Relaxed point defects in Fe3AlCo4 (R-3m)

Each is one defect in a periodic cell, named by the atoms that it adds and removes. Nearby atoms may have rearranged, and its site needn't be the most stable one. Unless it was free, the lattice is the bulk crystal's, which may come from another functional.

One Fe vacancy (Al11Co44Fe32, net moment 162.6 μB), relaxed in r2SCAN:
87
Lattice="8.0238 -6.9488 0 -8.0238 -2.3163 6.5617 -2.0059 -8.1069 -6.5617" pbc="T T T"
Co -0.022 -9.249 -5.793
Fe 3.996 -13.895 -4.889
Fe -2.01 -10.423 -4.892
Fe 1.996 -10.417 -4.901
Co -2.011 -8.101 -4.183
Co -0.005 -11.576 -4.142
Co 4.006 -11.58 -4.145
Co 2 -8.101 -4.143
Al 1.996 -12.741 -3.281
Al -4.02 -9.263 -3.286
Al -0.006 -9.258 -3.28
Al 4.006 -9.262 -3.285
Al -2.009 -5.783 -3.286
Co -0.012 -13.914 -2.423
Co -6.04 -10.419 -2.428
Co -2.011 -10.42 -2.428
Co 2.001 -10.419 -2.426
Co 6.027 -10.403 -2.428
Co -4.015 -6.948 -2.425
Co -0.004 -6.942 -2.426
Fe -4.021 -11.584 -1.673
Fe -0.004 -11.584 -1.664
Fe 4.014 -11.575 -1.672
Fe -6.027 -8.109 -1.667
Fe -2.008 -8.105 -1.669
Fe 2.007 -8.102 -1.665
Fe 6.057 -8.078 -1.694
Fe -0.003 -4.62 -1.669
Co -2.012 -12.752 -0.787
Co -6.035 -12.73 -0.788
Co 2.005 -12.739 -0.783
Co -8.042 -9.268 -0.76
Co -4.016 -9.266 -0.786
Co -0.002 -9.264 -0.771
Co 4.021 -9.254 -0.788
Co -2.007 -5.787 -0.787
Co 2.003 -5.785 -0.783
Co -0.003 -2.294 -0.763
Fe -4.019 -13.894 -0.005
Fe -0.005 -13.89 0.002
Fe -6.024 -10.422 -0.004
Fe -2.008 -10.426 -0.008
Fe 2.007 -10.42 -0.007
Fe -4.009 -6.95 0
Fe -0.002 -6.947 -0.005
Fe 4.004 -6.949 0.002
Fe -2.009 -3.469 -0.006
Fe 2.003 -3.467 -0.003
Co -2.013 -15.072 0.768
Co -4.022 -11.583 0.771
Co 0 -11.576 0.786
Co -6.019 -8.103 0.78
Co -2.003 -8.11 0.784
Co 2 -8.107 0.787
Co 6.03 -8.094 0.767
Co -4.007 -4.632 0.772
Co -0.003 -4.625 0.775
Co 4.004 -4.627 0.779
Fe -2.009 -12.743 1.659
Fe -8.024 -9.251 1.673
Fe -4.015 -9.262 1.663
Fe -0.001 -9.265 1.721
Fe 4.013 -9.26 1.659
Fe -6.014 -5.792 1.665
Fe -2.008 -5.79 1.661
Fe 2.002 -5.788 1.665
Co -2.03 -10.436 2.397
Co 2.028 -10.434 2.399
Co -3.994 -6.958 2.426
Co 3.99 -6.958 2.427
Co -8.026 -6.924 2.427
Co -0.003 -6.925 2.4
Co -2.009 -3.472 2.415
Al -0.001 -11.489 3.301
Al -1.933 -8.15 3.3
Al -6.015 -8.098 3.281
Al 1.926 -8.149 3.303
Al -4.009 -4.636 3.277
Al -0.004 -4.631 3.279
Co -3.997 -9.258 4.138
Co -6.03 -5.771 4.137
Co -2.003 -5.807 4.136
Fe -0.005 -6.996 4.87
Fe -4.015 -6.945 4.893
Fe -6.064 -3.445 4.869
Co -2 -8.112 5.801
Co -0.006 -9.259 6.496

One Co vacancy (Al11Co43Fe33, net moment 161.9 μB), relaxed in r2SCAN:
87
Lattice="8.0238 -6.9488 0 -8.0238 -2.3163 6.5617 -2.0059 -8.1069 -6.5617" pbc="T T T"
Fe -2.004 -8.11 -6.483
Co 0.015 -9.271 -5.797
Fe 4.064 -13.929 -4.876
Fe -2.004 -10.363 -4.877
Fe 2.009 -10.426 -4.894
Co -0.004 -11.565 -4.138
Co 4.021 -11.596 -4.138
Co 1.99 -8.111 -4.14
Al 2.001 -12.735 -3.281
Al 4.007 -9.271 -3.283
Al -3.929 -9.216 -3.312
Al -0.084 -9.215 -3.31
Al -2.008 -5.888 -3.311
Co -0.001 -13.896 -2.419
Co -5.997 -10.411 -2.429
Co -2.007 -10.446 -2.402
Co 1.983 -10.411 -2.428
Co 6.015 -10.447 -2.429
Co -4.038 -6.935 -2.401
Co 0.021 -6.933 -2.399
Fe -4.012 -11.581 -1.668
Fe -0.002 -11.579 -1.665
Fe 4.004 -11.577 -1.669
Fe -6.023 -8.109 -1.663
Fe -2.008 -8.104 -1.723
Fe 2.005 -8.107 -1.667
Fe 6.023 -8.114 -1.669
Fe -0.001 -4.627 -1.663
Co -6.013 -12.742 -0.782
Co -2.006 -12.742 -0.778
Co 1.998 -12.736 -0.775
Co -8.029 -9.269 -0.773
Co -4.009 -9.262 -0.791
Co -0.007 -9.259 -0.788
Co 4.008 -9.267 -0.783
Co -2.01 -5.794 -0.791
Co 2.012 -5.786 -0.774
Co 0.004 -2.31 -0.774
Fe -4.012 -13.902 0
Fe 0 -13.9 0.002
Fe -6.014 -10.42 -0.004
Fe -2.007 -10.421 0.003
Fe 1.999 -10.419 -0.002
Fe -4.017 -6.95 0.003
Fe -0.002 -6.943 0.005
Fe 4.014 -6.948 0
Fe -2.004 -3.479 -0.005
Fe 2.01 -3.475 0.002
Co -2.006 -15.047 0.766
Co -4.012 -11.583 0.779
Co -0.003 -11.581 0.783
Co -6.029 -8.114 0.785
Co -2.008 -8.105 0.767
Co 2.006 -8.104 0.782
Co 6.008 -8.116 0.763
Co -4.015 -4.631 0.779
Co 0.002 -4.619 0.784
Co 4.025 -4.639 0.784
Fe -2.007 -12.744 1.668
Fe -8.075 -9.296 1.687
Fe -4.018 -9.268 1.662
Fe -0.002 -9.263 1.668
Fe 4.014 -9.263 1.666
Fe -6.024 -5.795 1.669
Fe -2.005 -5.785 1.661
Fe 2.012 -5.785 1.67
Co -2.007 -10.426 2.421
Co 2.006 -10.423 2.421
Co -8.035 -6.963 2.426
Co 4.028 -6.951 2.425
Co -4.011 -6.95 2.422
Co 0.001 -6.947 2.423
Co -1.999 -3.458 2.421
Al -0.001 -11.585 3.285
Al -6.017 -8.108 3.282
Al -2.004 -8.11 3.278
Al 2.01 -8.106 3.284
Al -4.007 -4.628 3.279
Al 0 -4.631 3.28
Co -4.01 -9.268 4.14
Co -6.014 -5.79 4.142
Co -2.004 -5.792 4.138
Co 0.002 -9.268 4.158
Fe -4.005 -6.952 4.898
Fe 0.001 -6.955 4.896
Fe -6.013 -3.47 4.894
Co -1.998 -8.114 5.786

One Al vacancy (Al10Co44Fe33, net moment 166.8 μB), relaxed in r2SCAN:
87
Lattice="8.0238 -6.9488 0 -8.0238 -2.3163 6.5617 -2.0059 -8.1069 -6.5617" pbc="T T T"
Co -0.01 -9.271 -5.786
Fe 4.005 -13.894 -4.898
Fe -2.013 -10.423 -4.896
Fe 2.003 -10.432 -4.898
Co 1.983 -8.126 -4.16
Co -0.004 -11.587 -4.139
Co 4.014 -11.561 -4.134
Co -2.011 -8.106 -4.138
Al 2.008 -12.738 -3.282
Al -4.015 -9.265 -3.276
Al -0.004 -9.268 -3.281
Al 4.005 -9.182 -3.25
Al -2.003 -5.787 -3.278
Co -0.001 -13.902 -2.422
Co -6.019 -10.431 -2.421
Co -2.008 -10.426 -2.417
Co 2.013 -10.413 -2.423
Co 6.004 -10.406 -2.425
Co -4.011 -6.95 -2.421
Co 0.011 -6.949 -2.419
Fe -4.013 -11.591 -1.659
Fe 0.005 -11.581 -1.666
Fe 4.011 -11.581 -1.667
Fe -6.015 -8.113 -1.666
Fe -2.003 -8.108 -1.66
Fe 2.054 -8.079 -1.684
Fe 5.96 -8.087 -1.67
Fe -0.005 -4.633 -1.666
Co -6.021 -12.758 -0.786
Co -2.005 -12.741 -0.777
Co 2.009 -12.746 -0.78
Co -8.025 -9.273 -0.782
Co -4.009 -9.272 -0.765
Co 0.008 -9.261 -0.782
Co 4.008 -9.278 -0.765
Co -2.007 -5.794 -0.779
Co 1.986 -5.789 -0.764
Co -0.015 -2.311 -0.786
Fe 4.007 -6.951 -0.072
Fe -4.015 -13.899 0.001
Fe 0.006 -13.905 0.005
Fe -6.019 -10.434 -0.003
Fe -2.001 -10.423 0.005
Fe 2.006 -10.426 -0.002
Fe -4.009 -6.956 0.003
Fe -0.008 -6.957 0.009
Fe 8.018 -6.95 -0.003
Fe -2.008 -3.472 0.001
Fe 2 -3.475 0.001
Co -2.008 -15.055 0.784
Co -4.008 -11.582 0.796
Co 0.007 -11.589 0.782
Co -6.009 -8.118 0.795
Co -2.008 -8.114 0.834
Co 2.009 -8.106 0.779
Co 6.009 -8.1 0.776
Co -4.012 -4.638 0.784
Co -0.006 -4.635 0.787
Co 4.008 -4.644 0.774
Fe -1.999 -12.74 1.672
Fe -8.027 -9.268 1.668
Fe -4.021 -9.279 1.712
Fe 0.021 -9.273 1.651
Fe 4.011 -9.264 1.669
Fe -6.01 -5.801 1.67
Fe -2.003 -5.777 1.656
Fe 2.001 -5.799 1.67
Co -1.986 -10.377 2.432
Co 2.007 -10.431 2.424
Co -8.003 -6.962 2.43
Co -3.958 -6.968 2.433
Co -0.053 -6.983 2.447
Co 4.009 -6.95 2.406
Co -2.008 -3.477 2.429
Al 0.004 -11.59 3.284
Al -5.948 -8.161 3.311
Co -2.055 -8.141 3.304
Al 2.005 -8.112 3.28
Al -4.012 -4.639 3.284
Al -0.003 -4.637 3.285
Co -0.047 -9.247 4.125
Co -6.011 -5.815 4.137
Co -2.011 -5.846 4.128
Fe -4.027 -7.011 4.893
Fe 0.012 -6.945 4.906
Fe -6.025 -3.484 4.893
Co -2.005 -8.105 5.733
